Relaxed structures from a DFT study of these cases:
- an O vacancy with added S near the interface of amorphous HfO2 on amorphous InGaZn4O7
- an O vacancy near the interface of amorphous HfO2 on amorphous InGaZn4O7

They can include metastable forms and reference structures, such as a clean host or a free molecule. Learned potentials proposed many of the starting structures, and made any amorphous part.

A periodic cell (Ga11Hf40In11O156SZn44, charge +2), relaxed in r2SCAN:
263
Lattice="11 0 0 0 11 0 0 0 26.5684" pbc="T T T"
O 4.375 8.586 0.192
O 10.944 7.102 0.525
O 2.96 6.447 0.659
O 9.721 9.478 0.821
In 1.454 2.484 0.853
O 6.749 8.943 0.95
Zn 0.172 10.753 1.041
Zn 7.338 7.09 1.105
O 6.182 5.527 1.294
Zn 5.896 1.779 1.452
O 1.272 4.45 1.48
Zn 2.855 8.324 1.508
O 1.864 9.929 1.486
O 5.161 10.967 1.527
In 7.989 10.483 1.563
O 10.85 1.538 2.003
Zn 4.438 5.981 1.984
Zn 3.317 0.023 2.178
O 7.809 1.43 2.219
Zn 10.161 7.903 2.164
O 2.621 1.823 2.467
O 5.384 3.227 2.581
Zn 5.53 9.11 2.556
Ga 9.291 2.344 2.745
O 8.891 4.109 2.66
Zn 6.916 4.345 2.687
O 8.419 7.24 2.774
O 4.236 7.758 2.913
Zn 1.475 5.157 3.223
O 3.456 5.372 3.597
O 0.101 6.49 3.646
O 7.043 9.959 3.588
Zn 0.97 1.792 3.704
In 3.723 3.171 3.743
O 10.229 9.158 3.906
O 3.978 10.54 4.026
In 9.031 5.691 4.113
Zn 5.767 0.178 4.444
O 1.697 3.477 4.417
Zn 8.188 8.662 4.435
O 9.921 1.854 4.488
O 7.082 4.859 4.614
Ga 3.573 6.995 4.636
O 2.169 8.347 4.563
Zn 10.091 10.924 4.711
Ga 0.387 7.945 4.76
O 5.026 2.013 5.046
O 1.247 0.274 5.09
Ga 2.717 10.008 5.188
Zn 6.36 3.331 5.458
O 8.248 7.193 5.677
O 5.008 7.349 5.772
Zn 0.992 4.651 5.852
O 10.003 4.941 5.87
Zn 9.521 3.033 6.083
O 2.329 6.056 6.111
Zn 6.51 6.117 6.082
O 8.861 10.406 6.123
O 5.955 10.777 6.455
Ga 1.166 1.336 6.627
O 0.069 7.947 6.578
Zn 4.66 1.301 6.801
O 7.738 2.393 6.752
O 0.415 2.968 6.891
O 5.356 4.456 6.856
Zn 5.264 8.923 6.87
O 3.22 9.482 6.929
Ga 7.637 0.478 6.971
Zn 3.689 5.277 7.297
In 9.439 6.567 7.33
O 2.828 1.127 7.41
Zn 10.15 9.57 7.362
Zn 1.878 7.637 7.539
O 0.105 0.277 7.724
O 7.594 5.559 7.987
In 6.586 3.651 8.42
O 5.216 2.017 8.548
Ga 2.579 10.477 8.5
Zn 0.649 3.949 8.624
O 3.393 6.808 8.577
O 10.785 5.68 8.704
O 6.125 8.325 8.661
O 7.619 0.242 8.789
O 2.607 4.101 8.787
O 9.336 8.439 8.762
O 1.434 9.072 8.944
Zn 3.273 2.326 9.206
Ga 0.189 1.026 9.414
Zn 4.273 8.303 9.482
Zn 5.702 0.488 9.615
In 6.749 6.464 9.681
O 4.12 10.255 9.662
O 1.97 0.789 9.844
O 10.682 2.719 9.761
In 7.679 9.357 9.854
O 5.378 4.882 10.082
In 3.301 5.491 10.261
In 10.85 9.087 10.344
O 7.412 3.102 10.415
O 10.015 0.115 10.459
Zn 8.255 1.333 10.492
Ga 10.349 5.963 10.45
O 8.517 6.11 10.838
O 3.97 2.091 11.066
O 0.426 7.256 11.159
O 3.653 7.43 11.2
O 6.832 10.985 11.173
Zn 5.582 3.219 11.308
O 6.541 7.803 11.324
O 8.998 9.067 11.513
In 3.291 0.014 11.579
Zn 8.463 4.299 11.645
Zn 10.801 2.692 11.694
O 10.527 4.615 11.726
O 2.608 4.789 12.075
Zn 2.016 8.053 12.067
O 1.501 9.943 12.068
Zn 2.71 2.854 12.393
Ga 5.035 7.774 12.394
Zn 9.403 10.816 12.396
O 9.123 1.805 12.487
Zn 8.319 7.513 12.479
O 4.595 9.556 12.731
Zn 6.455 10.134 12.85
O 0.996 2.01 13.01
O 5.424 3.346 13.233
Zn 0.322 5.665 13.178
O 3.663 0.886 13.523
O 8.21 4.37 13.596
O 5.147 6.476 13.699
O 9.648 6.775 13.735
O 1.656 7.134 13.735
Zn 3.343 5.407 13.756
Zn 0.981 10.938 13.787
Zn 6.313 4.859 14.01
O 7.221 8.556 13.961
O 10.091 9.942 13.973
Ga 8.746 2.682 14.105
Zn 10.934 8.185 14.208
O 7.439 0.101 14.308
O 2.853 3.376 14.419
Hf 4.529 2.301 14.733
Zn 3.812 10.292 14.683
O 10.839 4.578 14.784
Hf 0.892 2.823 14.997
S 7.102 1.506 15.113
O 1.885 9.635 15.086
O 4.292 8.502 15.308
Hf 8.579 9.575 15.409
O 9.903 2.179 15.469
Hf 9.163 5.65 15.496
O 1.145 0.929 15.563
O 3.062 5.814 15.638
O 6.985 5.863 15.576
Hf 6.086 7.728 15.553
Hf 2.387 7.713 15.704
O 4.604 0.667 16.085
O 5.015 3.783 16.122
O 0.423 7.512 16.091
O 8.702 7.687 16.062
O 8.199 3.94 16.359
O 6.725 9.562 16.463
O 10.106 9.801 16.628
O 1.693 3.344 16.82
Hf 1.152 10.488 16.992
Hf 3.289 4.547 17.153
O 5.285 6.811 17.265
Hf 8.939 2.24 17.352
Hf 6.521 4.83 17.436
Hf 5.883 0.123 17.506
O 9.782 5.843 17.503
O 2.547 8.779 17.509
Hf 10.232 7.827 17.672
O 10.522 0.913 18.024
O 2.18 0.759 18.108
O 7.831 0.609 18.247
O 2.817 6.15 18.311
O 10.205 3.36 18.438
Hf 1.031 2.287 18.53
O 4.86 4.309 18.537
Hf 4.054 7.795 18.54
O 7.559 3.302 18.621
O 8.64 8.703 18.722
O 0.209 9.478 18.741
O 4.877 9.848 18.656
O 7.47 5.996 18.826
O 5.297 1.529 19.126
O 2.348 3.799 19.212
Hf 9.126 4.903 19.34
O 0.472 7.068 19.391
Hf 9.473 10.558 19.397
O 5.592 7.558 19.891
Hf 4.193 3.267 20.124
Hf 1.774 5.632 20.126
Hf 7.647 7.771 20.221
Hf 4.424 10.953 20.345
Hf 7.215 2.075 20.422
Hf 1.122 8.787 20.407
O 2.49 10.295 20.425
O 9.082 1.261 20.521
O 0.817 1.994 20.522
O 2.935 7.584 20.451
O 10.892 4.703 20.666
O 8.518 3.751 20.928
O 8.984 6.462 20.863
O 10.968 10.411 21.042
O 3.473 1.587 21.136
O 5.877 3.469 21.124
O 8.572 9.518 21.056
O 6.307 0.352 21.166
O 3.555 4.982 21.17
Hf 10.207 2.719 21.522
Hf 4.755 7.476 21.74
Hf 1.69 0.634 21.827
O 4.641 9.551 21.857
O 10.969 8.012 22.059
O 6.748 8.154 22.155
O 1.405 5.984 22.255
Hf 10.179 5.899 22.45
O 5.827 5.95 22.603
O 7.55 2.285 22.688
Hf 9.851 9.824 22.752
Hf 6.412 10.164 22.814
O 10.897 1.206 22.859
O 1.782 9.691 22.93
O 1.801 3.32 22.975
Hf 6.636 4.091 22.97
O 10.328 3.926 23.166
Hf 3.024 4.749 23.153
O 3.531 7.223 23.331
O 8.299 5.491 23.431
Hf 1.502 7.707 23.502
O 8.246 10.823 23.488
O 4.676 3.544 23.651
O 8.864 8.225 23.726
O 2.369 1.012 23.766
Hf 7.117 7.115 24.066
O 5.676 0.556 24.169
Hf 0.59 2.465 24.461
O 10.934 6.681 24.456
O 5.928 8.84 24.512
Hf 7.768 1.477 24.646
O 10.854 9.601 24.617
Hf 4.072 1.93 24.859
Zn 9.2 4.116 24.908
O 2.437 5.695 24.866
O 9.576 2.041 25.008
O 7.272 3.579 24.953
Hf 1.878 10.43 24.982
O 5.601 6.091 25.216
O 2.19 8.422 25.279
Hf 3.923 7.156 25.487
O 2.429 2.899 25.615
Hf 9.857 8.099 25.619
O 0.009 4.063 25.732
O 3.67 0.047 25.763
O 8.167 7.056 25.886
O 0.826 0.854 26.017
Hf 5.52 10.146 26.126
O 7.284 0.288 26.246
Zn 5.958 4.399 26.238
O 5.214 2.568 26.335
Hf 1.1 5.62 26.43

A periodic cell (Ga11Hf40In11O156SZn44), relaxed in r2SCAN:
263
Lattice="11 0 0 0 11 0 0 0 26.5684" pbc="T T T"
O 4.366 8.589 0.138
O 10.922 7.104 0.553
O 2.92 6.458 0.681
In 1.466 2.506 0.833
O 6.747 8.948 0.928
O 9.7 9.485 0.873
Zn 7.332 7.095 1.121
Zn 0.13 10.778 1.063
O 6.169 5.533 1.32
Zn 5.899 1.767 1.425
O 1.855 9.951 1.421
O 1.262 4.459 1.468
Zn 2.849 8.346 1.475
O 5.159 10.957 1.524
In 7.969 10.489 1.59
O 10.853 1.563 2.014
Zn 4.425 6.007 1.975
Zn 3.312 0.039 2.134
Zn 10.153 7.918 2.183
O 7.799 1.426 2.295
O 2.628 1.842 2.449
Zn 5.524 9.126 2.53
O 5.405 3.218 2.573
O 8.893 4.11 2.678
Zn 6.919 4.351 2.705
Ga 9.294 2.345 2.77
O 8.416 7.246 2.785
O 4.227 7.782 2.886
Zn 1.482 5.169 3.201
O 3.46 5.391 3.599
O 7.04 9.946 3.585
Zn 0.986 1.824 3.695
In 3.742 3.188 3.728
O 0.116 6.487 3.654
O 10.269 9.154 3.899
O 3.981 10.565 3.991
In 9.036 5.702 4.117
Zn 5.773 0.212 4.396
O 1.724 3.505 4.404
O 9.961 1.854 4.501
Zn 8.212 8.704 4.483
O 7.084 4.877 4.627
Ga 3.606 7.009 4.624
O 2.191 8.343 4.553
Zn 10.16 10.922 4.706
Ga 0.41 7.938 4.766
O 5.036 2.043 5.029
O 1.277 0.279 5.059
Ga 2.744 10.012 5.162
Zn 6.391 3.338 5.477
O 8.283 7.193 5.673
O 5.047 7.352 5.724
Zn 1.045 4.681 5.857
O 10.043 4.944 5.854
Zn 9.567 3.043 6.093
Zn 6.533 6.128 6.115
O 8.889 10.346 6.065
O 2.382 6.082 6.191
O 5.991 10.806 6.394
Ga 1.203 1.337 6.607
O 0.108 7.932 6.578
O 7.775 2.388 6.686
Zn 4.686 1.306 6.772
Zn 5.332 8.926 6.83
Ga 7.688 0.48 6.885
O 0.485 2.987 6.864
O 5.348 4.458 6.874
O 3.281 9.46 6.882
In 9.465 6.553 7.312
O 2.861 1.097 7.37
Zn 3.726 5.321 7.418
Zn 10.194 9.55 7.351
Zn 2.012 7.673 7.544
O 0.109 0.275 7.657
O 7.611 5.544 7.971
O 6.297 8.319 8.436
O 5.216 1.981 8.532
In 6.528 3.669 8.456
Ga 2.702 10.448 8.467
Zn 0.705 3.956 8.616
O 7.739 0.249 8.693
O 10.734 5.63 8.707
O 3.524 6.886 8.717
O 9.426 8.382 8.769
O 2.651 4.152 8.865
O 1.492 9.092 8.883
Zn 3.338 2.366 9.24
Ga 0.27 0.927 9.376
Zn 5.824 0.443 9.523
O 4.224 10.236 9.619
O 10.773 2.631 9.654
In 6.765 6.447 9.665
Zn 4.598 8.296 9.66
O 2.07 0.783 9.806
In 7.774 9.302 9.81
O 5.373 4.9 10.117
Zn 8.272 1.381 10.349
O 7.349 3.127 10.343
In 10.96 8.963 10.324
O 10.12 10.914 10.346
In 3.345 5.558 10.382
Ga 10.285 5.976 10.438
O 8.462 6.083 10.914
O 6.286 8.038 10.972
O 7.016 10.905 11.02
O 4.024 2.135 11.115
O 0.56 7.137 11.109
In 3.37 0.044 11.518
Zn 5.64 3.246 11.516
O 3.719 7.376 11.516
Zn 10.957 2.713 11.562
Zn 8.537 4.129 11.645
O 10.541 4.607 11.637
O 9.086 8.889 11.602
O 9.193 1.996 12.017
O 1.531 9.982 12.023
O 2.492 4.745 12.116
Zn 2.05 8.135 12.151
Zn 9.485 10.729 12.183
Zn 2.726 2.763 12.448
Zn 8.251 7.389 12.566
Ga 5.158 7.949 12.57
O 4.715 9.77 12.616
Zn 6.511 10.517 12.838
Zn 0.785 5.447 12.879
O 0.954 2.053 13.015
O 5.038 4.044 13.307
O 6.44 6.896 13.41
S 6.533 1.673 13.467
O 3.442 0.895 13.556
O 8.287 4.089 13.593
Zn 1.425 0.13 13.742
O 1.613 7.142 13.727
Ga 8.734 2.126 13.839
Zn 6.552 4.975 13.944
Zn 3.456 5.075 13.853
O 9.386 0.222 13.969
O 9.289 6.648 14.047
O 7.172 9.321 14.223
O 2.8 3.252 14.46
O 0.14 4.726 14.609
Zn 10.891 7.315 14.6
Zn 4.11 10.238 14.601
O 4.5 8.162 14.669
Hf 4.542 2.314 14.845
Hf 0.864 2.829 15.043
O 2.166 9.707 14.969
Hf 9.194 4.955 15.338
O 9.762 2.618 15.37
Hf 8.572 10.143 15.441
Hf 2.616 7.731 15.493
Hf 6.473 7.713 15.513
O 0.985 0.907 15.569
O 3.095 5.773 15.596
O 7.19 5.803 15.644
O 4.731 0.674 16.038
O 4.902 3.723 16.224
O 0.724 7.593 16.29
O 8.345 8.236 16.27
O 10.35 9.732 16.262
O 7.622 0.593 16.391
O 7.881 3.713 16.375
O 1.653 3.385 16.851
O 5.862 9.162 16.934
Hf 1.28 10.328 16.852
O 5.353 6.616 17.052
O 9.701 5.902 17.176
Hf 3.261 4.649 17.28
O 2.881 8.826 17.253
Hf 8.656 2.151 17.402
Hf 10.062 7.921 17.443
Hf 6.514 4.786 17.488
Hf 5.853 0.093 17.649
O 1.983 0.728 18.064
O 10.214 0.902 18.13
Hf 4.468 7.98 18.206
O 10.115 3.439 18.267
O 2.958 6.296 18.44
Hf 0.876 2.275 18.505
O 7.235 2.988 18.552
O 4.825 4.341 18.618
O 0.252 9.403 18.575
O 7.562 0.429 18.876
O 7.61 5.906 18.855
O 8.75 8.681 18.922
O 4.798 9.912 18.958
O 5.05 1.501 19.203
O 2.288 3.812 19.218
Hf 9.492 5.143 19.268
O 0.233 6.848 19.335
Hf 9.378 10.608 19.541
O 5.573 7.459 19.858
Hf 4.155 3.214 20.138
Hf 1.794 5.67 20.165
Hf 7.629 7.695 20.292
Hf 1.013 8.758 20.328
Hf 7.2 2.028 20.432
O 0.657 1.962 20.497
O 2.367 10.289 20.535
O 8.598 3.742 20.589
Hf 4.328 10.964 20.556
O 10.942 4.669 20.749
O 9.032 1.196 20.762
O 2.65 7.562 20.768
O 8.971 6.454 20.987
O 10.853 10.328 21.033
O 3.326 1.634 21.239
O 5.839 3.415 21.169
O 3.511 4.966 21.254
O 8.317 9.553 21.271
O 6.158 0.479 21.388
Hf 10.085 2.776 21.556
Hf 4.659 7.364 21.702
Hf 1.571 0.68 21.869
O 4.669 9.441 21.901
O 10.951 7.985 22.049
O 6.686 7.989 22.167
O 1.352 5.89 22.373
O 5.74 5.881 22.645
Hf 10.158 5.913 22.551
O 7.727 2.446 22.693
Hf 6.563 10.028 22.718
Hf 9.864 9.839 22.84
O 10.803 1.135 22.926
O 1.649 3.181 22.905
Hf 6.513 4.06 23.02
O 1.611 9.732 23.022
O 10.255 3.932 23.226
Hf 2.872 4.601 23.183
O 3.567 7.278 23.403
Hf 1.548 7.708 23.426
O 8.241 5.458 23.492
O 8.26 10.839 23.577
O 4.585 3.47 23.655
O 8.851 8.201 23.744
O 2.327 0.971 23.817
Hf 7.079 7.071 24.104
O 5.694 0.569 24.223
Hf 0.494 2.427 24.496
O 10.951 6.718 24.479
O 6.053 8.88 24.514
Hf 7.723 1.473 24.655
O 10.74 9.682 24.743
Hf 4.043 1.853 24.862
Zn 9.109 4.106 24.939
O 2.441 5.64 24.883
O 7.161 3.546 25.007
Hf 1.815 10.402 25.041
O 9.515 2.059 25.109
O 5.578 6.088 25.261
O 2.108 8.378 25.278
O 2.367 2.914 25.549
Hf 3.879 7.123 25.495
Hf 9.838 8.093 25.645
O 10.956 4.085 25.746
O 3.644 0.005 25.782
O 8.162 7.025 25.914
O 0.793 0.875 26.061
Hf 5.536 10.153 26.079
O 7.253 0.363 26.322
Zn 5.88 4.376 26.291
O 5.072 2.58 26.389
Hf 1.062 5.63 26.409

A periodic cell (Ga11Hf40In11O156SZn44, charge +1, net moment 1 μB), relaxed in r2SCAN:
263
Lattice="11 0 0 0 11 0 0 0 26.5684" pbc="T T T"
O 4.378 8.581 0.172
O 10.939 7.098 0.519
O 2.961 6.439 0.65
O 9.719 9.476 0.812
In 1.457 2.486 0.856
O 6.745 8.942 0.949
Zn 0.159 10.76 1.046
Zn 7.339 7.089 1.109
O 6.181 5.527 1.283
O 1.882 9.939 1.39
Zn 5.89 1.78 1.458
O 1.268 4.452 1.476
Zn 2.866 8.326 1.507
O 5.162 10.967 1.514
In 7.989 10.477 1.572
O 10.845 1.541 1.994
Zn 4.439 5.97 1.987
Zn 3.315 0.023 2.166
O 7.804 1.434 2.203
Zn 10.156 7.896 2.168
O 2.617 1.818 2.466
O 5.36 3.241 2.555
O 8.881 4.113 2.65
Zn 5.532 9.107 2.571
Ga 9.283 2.349 2.744
Zn 6.905 4.341 2.688
O 8.411 7.243 2.767
O 4.233 7.755 2.897
Zn 1.464 5.158 3.225
O 3.448 5.371 3.588
O 0.092 6.497 3.63
O 7.041 9.963 3.584
Zn 0.961 1.796 3.705
In 3.719 3.173 3.753
O 10.232 9.162 3.891
O 3.976 10.529 4.007
In 9.018 5.695 4.112
Zn 5.761 0.183 4.445
O 1.685 3.483 4.405
O 9.918 1.855 4.48
O 2.166 8.349 4.537
Zn 8.192 8.688 4.469
O 7.068 4.861 4.606
Ga 3.564 6.987 4.639
Zn 10.1 10.925 4.709
Ga 0.385 7.946 4.753
O 5.025 2.014 5.038
O 1.245 0.272 5.081
Ga 2.717 10.005 5.181
Zn 6.366 3.329 5.471
O 8.244 7.193 5.673
O 5.009 7.354 5.753
Zn 0.989 4.653 5.851
O 10.001 4.943 5.862
Zn 9.521 3.034 6.084
O 2.333 6.059 6.101
Zn 6.503 6.115 6.088
O 8.849 10.379 6.098
O 5.948 10.774 6.449
Ga 1.166 1.334 6.623
O 0.071 7.945 6.571
O 7.741 2.383 6.742
Zn 4.662 1.308 6.801
O 0.416 2.97 6.887
O 5.351 4.453 6.859
Zn 5.26 8.917 6.869
O 3.212 9.471 6.922
Ga 7.637 0.469 6.955
Zn 3.679 5.266 7.305
In 9.435 6.563 7.329
O 2.827 1.118 7.403
Zn 10.149 9.566 7.352
Zn 1.874 7.635 7.538
O 0.085 0.283 7.712
O 7.594 5.558 7.984
In 6.594 3.643 8.421
Ga 2.583 10.474 8.497
O 5.209 2.013 8.555
Zn 0.645 3.947 8.622
O 3.378 6.802 8.581
O 10.793 5.686 8.707
O 6.117 8.32 8.662
O 7.623 0.235 8.777
O 2.602 4.098 8.792
O 9.34 8.44 8.758
O 1.434 9.073 8.944
Zn 3.271 2.324 9.207
Ga 0.186 1.024 9.405
Zn 4.266 8.295 9.476
Zn 5.708 0.471 9.598
In 6.739 6.455 9.682
O 4.117 10.25 9.667
O 1.968 0.79 9.837
O 10.676 2.717 9.76
In 7.675 9.349 9.847
O 5.367 4.879 10.104
In 3.293 5.487 10.271
In 10.84 9.08 10.329
O 7.414 3.097 10.43
O 10.016 0.116 10.459
Zn 8.257 1.33 10.474
Ga 10.35 5.96 10.451
O 8.517 6.111 10.842
O 3.949 2.106 11.082
O 0.418 7.257 11.175
O 3.648 7.433 11.206
O 6.835 10.985 11.168
Zn 5.58 3.212 11.307
O 6.542 7.8 11.338
O 8.997 9.066 11.515
In 3.296 0.024 11.58
Zn 8.462 4.299 11.648
Zn 10.794 2.685 11.691
O 10.524 4.611 11.731
O 2.573 4.814 12.101
Zn 2.013 8.069 12.059
O 1.508 9.96 12.087
Zn 2.694 2.874 12.394
Ga 5.031 7.777 12.393
Zn 9.407 10.812 12.39
O 9.128 1.797 12.501
Zn 8.319 7.505 12.471
O 4.6 9.558 12.751
Zn 6.466 10.13 12.841
O 0.992 2.025 13.023
O 5.428 3.35 13.242
Zn 0.345 5.663 13.165
O 3.666 0.891 13.536
O 8.22 4.373 13.613
O 5.147 6.486 13.713
O 9.648 6.771 13.736
O 1.656 7.159 13.741
Zn 3.353 5.412 13.766
Zn 0.987 10.946 13.792
Zn 6.321 4.868 14
O 7.228 8.556 13.972
O 10.092 9.944 13.98
Ga 8.747 2.676 14.105
Zn 10.929 8.184 14.192
O 7.432 0.101 14.321
O 2.857 3.382 14.435
Hf 4.531 2.303 14.734
Zn 3.826 10.291 14.681
O 10.856 4.594 14.791
Hf 0.892 2.831 15.001
S 7.105 1.508 15.126
O 1.898 9.653 15.102
O 4.295 8.507 15.338
Hf 8.58 9.575 15.406
O 9.903 2.197 15.481
Hf 9.167 5.649 15.49
O 1.133 0.936 15.574
O 3.059 5.823 15.647
O 6.986 5.863 15.578
Hf 6.09 7.728 15.552
Hf 2.384 7.723 15.699
O 4.609 0.671 16.096
O 5.018 3.788 16.132
O 0.422 7.533 16.095
O 8.705 7.685 16.069
O 8.2 3.947 16.374
O 6.73 9.561 16.474
O 10.096 9.81 16.638
O 1.694 3.347 16.829
Hf 1.147 10.488 16.992
Hf 3.293 4.546 17.153
O 5.292 6.804 17.27
Hf 8.938 2.243 17.357
Hf 6.521 4.835 17.436
Hf 5.885 0.121 17.509
O 9.789 5.843 17.505
O 2.541 8.774 17.521
Hf 10.229 7.828 17.672
O 10.52 0.915 18.033
O 2.179 0.754 18.113
O 7.83 0.615 18.262
O 2.824 6.145 18.32
O 10.207 3.36 18.443
Hf 1.033 2.285 18.532
O 4.862 4.31 18.544
Hf 4.056 7.793 18.536
O 7.559 3.303 18.629
O 8.639 8.706 18.728
O 0.206 9.477 18.744
O 4.876 9.848 18.66
O 7.475 5.998 18.831
O 5.293 1.531 19.131
O 2.351 3.795 19.218
Hf 9.13 4.904 19.34
O 0.476 7.067 19.392
Hf 9.473 10.559 19.401
O 5.593 7.558 19.889
Hf 4.196 3.263 20.125
Hf 1.777 5.63 20.127
Hf 7.648 7.769 20.223
Hf 4.426 10.952 20.349
Hf 7.22 2.076 20.424
Hf 1.125 8.785 20.405
O 2.493 10.294 20.433
O 9.087 1.262 20.528
O 0.823 1.989 20.525
O 2.938 7.584 20.453
O 10.897 4.702 20.665
O 8.524 3.752 20.931
O 8.991 6.463 20.862
O 10.972 10.41 21.044
O 3.477 1.584 21.146
O 5.881 3.47 21.123
O 8.571 9.521 21.062
O 6.313 0.35 21.161
O 3.557 4.98 21.172
Hf 10.214 2.721 21.522
Hf 4.757 7.475 21.739
Hf 1.693 0.63 21.837
O 4.649 9.551 21.859
O 10.974 8.013 22.056
O 6.752 8.149 22.15
O 1.408 5.981 22.254
Hf 10.182 5.9 22.452
O 5.831 5.949 22.595
O 7.548 2.287 22.687
Hf 9.859 9.826 22.757
Hf 6.428 10.16 22.81
O 10.896 1.203 22.86
O 1.786 9.691 22.942
O 1.8 3.308 22.97
Hf 6.638 4.093 22.97
O 10.33 3.927 23.165
Hf 3.021 4.74 23.152
O 3.535 7.223 23.331
O 8.302 5.493 23.426
Hf 1.505 7.706 23.501
O 8.256 10.831 23.486
O 4.677 3.543 23.647
O 8.865 8.229 23.724
O 2.363 1.004 23.778
Hf 7.12 7.116 24.065
O 5.685 0.556 24.157
O 10.931 6.681 24.448
Hf 0.593 2.456 24.465
O 5.948 8.844 24.503
Hf 7.765 1.477 24.65
O 10.854 9.602 24.621
Hf 4.076 1.924 24.854
Zn 9.205 4.114 24.907
O 2.432 5.687 24.858
O 9.575 2.042 25.005
O 7.277 3.584 24.951
Hf 1.883 10.423 25.01
O 5.602 6.085 25.204
O 2.183 8.406 25.282
Hf 3.921 7.143 25.486
O 2.438 2.897 25.615
Hf 9.855 8.101 25.621
O 0.014 4.061 25.726
O 3.683 0.045 25.753
O 8.165 7.056 25.882
O 0.822 0.861 26.012
Hf 5.531 10.141 26.127
O 7.298 0.275 26.237
Zn 5.964 4.395 26.242
O 5.23 2.556 26.319
Hf 1.1 5.621 26.43
